Relaxed crystal structures

Gd3ReO7 (Cmcm), relaxed in r2SCAN:
{"group": "Cmcm", "cell": {"a": 10.6, "b": 7.308, "c": 7.511}, "sites": [["Gd", "4a", 0, 0, 0], ["Gd", "8g", 0.2237, 0.2975, 0.25], ["Re", "4b", 0, 0.5, 0], ["O", "4c", 0, 0.4165, 0.25], ["O", "8g", 0.1317, 0.0222, 0.25], ["O", "16h", 0.1276, 0.3118, 0.5376]]}

Gd3NbO7 (Cmcm), relaxed in r2SCAN:
{"group": "Cmcm", "cell": {"a": 10.698, "b": 7.357, "c": 7.544}, "sites": [["Gd", "4a", 0, 0, 0], ["Gd", "8g", 0.2278, 0.2921, 0.25], ["Nb", "4b", 0, 0.5, 0], ["O", "4c", 0, 0.4232, 0.25], ["O", "8g", 0.1317, 0.0226, 0.25], ["O", "16h", 0.1281, 0.3093, 0.5361]]}

Y3RuO7 (Amm2), relaxed in r2SCAN:
{"group": "Amm2", "cell": {"a": 7.319, "b": 10.436, "c": 7.345}, "sites": [["Y", "4c", 0.2477, 0, 0], ["Y", "4d", 0, 0.2228, 0.3245], ["Y", "4e", 0.5, 0.2297, 0.7378], ["Ru", "4c", 0.2514, 0, 0.5341], ["O", "2a", 0, 0, 0.4537], ["O", "2b", 0.5, 0, 0.6235], ["O", "4d", 0, 0.1344, 0.0526], ["O", "4e", 0.5, 0.1326, 0.0081], ["O", "8f", 0.2139, 0.1274, 0.7289], ["O", "8f", 0.289, 0.1305, 0.3555]]}

Nd3RuO7 (Amm2), relaxed in r2SCAN:
{"group": "Amm2", "cell": {"a": 7.514, "b": 10.922, "c": 7.506}, "sites": [["Nd", "4c", 0.2475, 0, 0], ["Nd", "4d", 0, 0.2184, 0.3385], ["Nd", "4e", 0.5, 0.2252, 0.7235], ["Ru", "4c", 0.2515, 0, 0.5347], ["O", "2a", 0, 0, 0.4583], ["O", "2b", 0.5, 0, 0.6217], ["O", "4d", 0, 0.1331, 0.0582], ["O", "4e", 0.5, 0.1308, 0.0027], ["O", "8f", 0.2111, 0.1248, 0.7229], ["O", "8f", 0.2934, 0.127, 0.3628]]}

Y3TcO7 (Amm2), relaxed in r2SCAN:
{"group": "Amm2", "cell": {"a": 7.358, "b": 10.407, "c": 7.403}, "sites": [["Y", "4c", 0.2462, 0, 0], ["Y", "4d", 0, 0.2233, 0.3355], ["Y", "4e", 0.5, 0.2252, 0.7504], ["Tc", "4c", 0.2527, 0, 0.5423], ["O", "2a", 0, 0, 0.4568], ["O", "2b", 0.5, 0, 0.6454], ["O", "4d", 0, 0.1349, 0.0655], ["O", "4e", 0.5, 0.1327, 0.0258], ["O", "8f", 0.2127, 0.1263, 0.7441], ["O", "8f", 0.2923, 0.1355, 0.3813]]}

Y3MnO7 (Amm2), relaxed in r2SCAN:
{"group": "Amm2", "cell": {"a": 7.196, "b": 10.332, "c": 7.273}, "sites": [["Y", "4c", 0.2441, 0, 0], ["Y", "4d", 0, 0.2194, 0.3495], ["Y", "4e", 0.5, 0.2204, 0.7443], ["Mn", "4c", 0.2538, 0, 0.544], ["O", "2a", 0, 0, 0.4665], ["O", "2b", 0.5, 0, 0.6376], ["O", "4d", 0, 0.1342, 0.0742], ["O", "4e", 0.5, 0.1318, 0.0284], ["O", "8f", 0.2119, 0.1249, 0.7436], ["O", "8f", 0.2949, 0.1318, 0.3969]]}

Nd3TcO7 (Amm2), relaxed in r2SCAN:
{"group": "Amm2", "cell": {"a": 7.575, "b": 10.849, "c": 7.596}, "sites": [["Nd", "4c", 0.2464, 0, 0], ["Nd", "4d", 0, 0.2192, 0.3449], ["Nd", "4e", 0.5, 0.2227, 0.7372], ["Tc", "4c", 0.2527, 0, 0.5426], ["O", "2a", 0, 0, 0.4652], ["O", "2b", 0.5, 0, 0.6365], ["O", "4d", 0, 0.1338, 0.0677], ["O", "4e", 0.5, 0.1311, 0.0192], ["O", "8f", 0.2116, 0.1236, 0.7375], ["O", "8f", 0.2943, 0.131, 0.3859]]}

Gd3TcO7 (Cmcm), relaxed in r2SCAN:
{"group": "Cmcm", "cell": {"a": 10.591, "b": 7.276, "c": 7.494}, "sites": [["Gd", "4a", 0, 0, 0], ["Gd", "8g", 0.2222, 0.2998, 0.25], ["Tc", "4b", 0, 0.5, 0], ["O", "4c", 0, 0.4145, 0.25], ["O", "8g", 0.1317, 0.0229, 0.25], ["O", "16h", 0.1276, 0.3126, 0.5388]]}

Gd3RuO7 (Cmcm), relaxed in r2SCAN:
{"group": "Cmcm", "cell": {"a": 10.631, "b": 7.301, "c": 7.422}, "sites": [["Gd", "4a", 0, 0, 0], ["Gd", "8g", 0.2235, 0.3006, 0.25], ["Ru", "4b", 0, 0.5, 0], ["O", "4c", 0, 0.4148, 0.25], ["O", "8g", 0.1322, 0.0249, 0.25], ["O", "16h", 0.1269, 0.3123, 0.5387]]}

Gd3MnO7 (Cmcm), relaxed in r2SCAN:
{"group": "Cmcm", "cell": {"a": 10.579, "b": 7.114, "c": 7.275}, "sites": [["Gd", "4a", 0, 0, 0], ["Gd", "8g", 0.2183, 0.3121, 0.25], ["Mn", "4b", 0, 0.5, 0], ["O", "4c", 0, 0.4177, 0.25], ["O", "8g", 0.1312, 0.0291, 0.25], ["O", "16h", 0.1255, 0.3162, 0.5426]]}

Gd3TcO7 (Amm2), relaxed in r2SCAN:
{"group": "Amm2", "cell": {"a": 7.443, "b": 10.563, "c": 7.464}, "sites": [["Gd", "4c", 0.2464, 0, 0], ["Gd", "4d", 0, 0.222, 0.3382], ["Gd", "4e", 0.5, 0.2246, 0.7451], ["Tc", "4c", 0.2527, 0, 0.542], ["O", "2a", 0, 0, 0.4604], ["O", "2b", 0.5, 0, 0.6408], ["O", "4d", 0, 0.1344, 0.0659], ["O", "4e", 0.5, 0.1319, 0.0225], ["O", "8f", 0.2122, 0.1253, 0.7417], ["O", "8f", 0.2932, 0.1339, 0.3823]]}
